Relaxed structures from a DFT study of a single Ag adatom on Pd(100)

They can include metastable forms and reference structures, such as a clean host or a free molecule. Learned potentials proposed many of the starting structures, and made any amorphous part.

A clean slab (Pd80, net moment 30.1 μB), relaxed in r2SCAN+rVV10 with the first 32 atoms held:
80
Lattice="11.0037 0 0 0 11.0037 0 0 0 23.3" pbc="T T F"
Pd 0 0 2
Pd 2.751 0 2
Pd 5.502 0 2
Pd 8.253 0 2
Pd 0 2.751 2
Pd 2.751 2.751 2
Pd 5.502 2.751 2
Pd 8.253 2.751 2
Pd 0 5.502 2
Pd 2.751 5.502 2
Pd 5.502 5.502 2
Pd 8.253 5.502 2
Pd 0 8.253 2
Pd 2.751 8.253 2
Pd 5.502 8.253 2
Pd 8.253 8.253 2
Pd 1.375 1.375 3.945
Pd 4.126 1.375 3.945
Pd 6.877 1.375 3.945
Pd 9.628 1.375 3.945
Pd 1.375 4.126 3.945
Pd 4.126 4.126 3.945
Pd 6.877 4.126 3.945
Pd 9.628 4.126 3.945
Pd 1.375 6.877 3.945
Pd 4.126 6.877 3.945
Pd 6.877 6.877 3.945
Pd 9.628 6.877 3.945
Pd 1.375 9.628 3.945
Pd 4.126 9.628 3.945
Pd 6.877 9.628 3.945
Pd 9.628 9.628 3.945
Pd 0 0 5.889
Pd 2.751 0 5.889
Pd 5.502 0 5.889
Pd 8.253 0 5.889
Pd 0 2.751 5.889
Pd 2.751 2.751 5.889
Pd 5.502 2.751 5.889
Pd 8.253 2.751 5.889
Pd 0 5.502 5.889
Pd 2.751 5.502 5.889
Pd 5.502 5.502 5.889
Pd 8.253 5.502 5.889
Pd 0 8.253 5.889
Pd 2.751 8.253 5.889
Pd 5.502 8.253 5.889
Pd 8.253 8.253 5.889
Pd 1.375 1.375 7.833
Pd 4.126 1.375 7.833
Pd 6.877 1.375 7.833
Pd 9.628 1.375 7.833
Pd 1.375 4.126 7.833
Pd 4.126 4.126 7.833
Pd 6.877 4.126 7.833
Pd 9.628 4.126 7.833
Pd 1.375 6.877 7.833
Pd 4.126 6.877 7.833
Pd 6.877 6.877 7.833
Pd 9.628 6.877 7.833
Pd 1.375 9.628 7.833
Pd 4.126 9.628 7.833
Pd 6.877 9.628 7.833
Pd 9.628 9.628 7.833
Pd 0 0 9.759
Pd 2.751 0 9.759
Pd 5.502 0 9.759
Pd 8.253 0 9.759
Pd 0 2.751 9.759
Pd 2.751 2.751 9.759
Pd 5.502 2.751 9.759
Pd 8.253 2.751 9.759
Pd 0 5.502 9.759
Pd 2.751 5.502 9.759
Pd 5.502 5.502 9.759
Pd 8.253 5.502 9.759
Pd 0 8.253 9.759
Pd 2.751 8.253 9.759
Pd 5.502 8.253 9.759
Pd 8.253 8.253 9.759

A clean slab (Pd80), relaxed in PBEsol with the first 32 atoms held:
80
Lattice="10.9612 0 0 0 10.9612 0 0 0 23.2101" pbc="T T F"
Pd 0 0 1.992
Pd 2.74 0 1.992
Pd 5.481 0 1.992
Pd 8.221 0 1.992
Pd 0 2.74 1.992
Pd 2.74 2.74 1.992
Pd 5.481 2.74 1.992
Pd 8.221 2.74 1.992
Pd 0 5.481 1.992
Pd 2.74 5.481 1.992
Pd 5.481 5.481 1.992
Pd 8.221 5.481 1.992
Pd 0 8.221 1.992
Pd 2.74 8.221 1.992
Pd 5.481 8.221 1.992
Pd 8.221 8.221 1.992
Pd 1.37 1.37 3.93
Pd 4.11 1.37 3.93
Pd 6.851 1.37 3.93
Pd 9.591 1.37 3.93
Pd 1.37 4.11 3.93
Pd 4.11 4.11 3.93
Pd 6.851 4.11 3.93
Pd 9.591 4.11 3.93
Pd 1.37 6.851 3.93
Pd 4.11 6.851 3.93
Pd 6.851 6.851 3.93
Pd 9.591 6.851 3.93
Pd 1.37 9.591 3.93
Pd 4.11 9.591 3.93
Pd 6.851 9.591 3.93
Pd 9.591 9.591 3.93
Pd 0 0 5.856
Pd 2.74 0 5.856
Pd 5.481 0 5.856
Pd 8.221 0 5.856
Pd 0 2.74 5.856
Pd 2.74 2.74 5.856
Pd 5.481 2.74 5.856
Pd 8.221 2.74 5.856
Pd 0 5.481 5.856
Pd 2.74 5.481 5.856
Pd 5.481 5.481 5.856
Pd 8.221 5.481 5.856
Pd 0 8.221 5.856
Pd 2.74 8.221 5.856
Pd 5.481 8.221 5.856
Pd 8.221 8.221 5.856
Pd 1.37 1.37 7.783
Pd 4.11 1.37 7.783
Pd 6.851 1.37 7.783
Pd 9.591 1.37 7.783
Pd 1.37 4.11 7.783
Pd 4.11 4.11 7.783
Pd 6.851 4.11 7.783
Pd 9.591 4.11 7.783
Pd 1.37 6.851 7.783
Pd 4.11 6.851 7.783
Pd 6.851 6.851 7.783
Pd 9.591 6.851 7.783
Pd 1.37 9.591 7.783
Pd 4.11 9.591 7.783
Pd 6.851 9.591 7.783
Pd 9.591 9.591 7.783
Pd 0 0 9.69
Pd 2.74 0 9.69
Pd 5.481 0 9.69
Pd 8.221 0 9.69
Pd 0 2.74 9.69
Pd 2.74 2.74 9.69
Pd 5.481 2.74 9.69
Pd 8.221 2.74 9.69
Pd 0 5.481 9.69
Pd 2.74 5.481 9.69
Pd 5.481 5.481 9.69
Pd 8.221 5.481 9.69
Pd 0 8.221 9.69
Pd 2.74 8.221 9.69
Pd 5.481 8.221 9.69
Pd 8.221 8.221 9.69

A clean slab (Pd80, net moment 19.8 μB), relaxed in RPBE with the first 32 atoms held:
80
Lattice="11.2575 0 0 0 11.2575 0 0 0 23.8373" pbc="T T F"
Pd 0 0 2.046
Pd 2.814 0 2.046
Pd 5.629 0 2.046
Pd 8.443 0 2.046
Pd 0 2.814 2.046
Pd 2.814 2.814 2.046
Pd 5.629 2.814 2.046
Pd 8.443 2.814 2.046
Pd 0 5.629 2.046
Pd 2.814 5.629 2.046
Pd 5.629 5.629 2.046
Pd 8.443 5.629 2.046
Pd 0 8.443 2.046
Pd 2.814 8.443 2.046
Pd 5.629 8.443 2.046
Pd 8.443 8.443 2.046
Pd 1.407 1.407 4.036
Pd 4.222 1.407 4.036
Pd 7.036 1.407 4.036
Pd 9.85 1.407 4.036
Pd 1.407 4.222 4.036
Pd 4.222 4.222 4.036
Pd 7.036 4.222 4.036
Pd 9.85 4.222 4.036
Pd 1.407 7.036 4.036
Pd 4.222 7.036 4.036
Pd 7.036 7.036 4.036
Pd 9.85 7.036 4.036
Pd 1.407 9.85 4.036
Pd 4.222 9.85 4.036
Pd 7.036 9.85 4.036
Pd 9.85 9.85 4.036
Pd 0 0 6.017
Pd 2.814 0 6.017
Pd 5.629 0 6.017
Pd 8.443 0 6.017
Pd 0 2.814 6.017
Pd 2.814 2.814 6.017
Pd 5.629 2.814 6.017
Pd 8.443 2.814 6.017
Pd 0 5.629 6.017
Pd 2.814 5.629 6.017
Pd 5.629 5.629 6.017
Pd 8.443 5.629 6.017
Pd 0 8.443 6.017
Pd 2.814 8.443 6.017
Pd 5.629 8.443 6.017
Pd 8.443 8.443 6.017
Pd 1.407 1.407 7.999
Pd 4.222 1.407 7.999
Pd 7.036 1.407 7.999
Pd 9.85 1.407 7.999
Pd 1.407 4.222 7.999
Pd 4.222 4.222 7.999
Pd 7.036 4.222 7.999
Pd 9.85 4.222 7.999
Pd 1.407 7.036 7.999
Pd 4.222 7.036 7.999
Pd 7.036 7.036 7.999
Pd 9.85 7.036 7.999
Pd 1.407 9.85 7.999
Pd 4.222 9.85 7.999
Pd 7.036 9.85 7.999
Pd 9.85 9.85 7.999
Pd 0 0 9.963
Pd 2.814 0 9.963
Pd 5.629 0 9.963
Pd 8.443 0 9.963
Pd 0 2.814 9.963
Pd 2.814 2.814 9.963
Pd 5.629 2.814 9.963
Pd 8.443 2.814 9.963
Pd 0 5.629 9.963
Pd 2.814 5.629 9.963
Pd 5.629 5.629 9.963
Pd 8.443 5.629 9.963
Pd 0 8.443 9.963
Pd 2.814 8.443 9.963
Pd 5.629 8.443 9.963
Pd 8.443 8.443 9.963
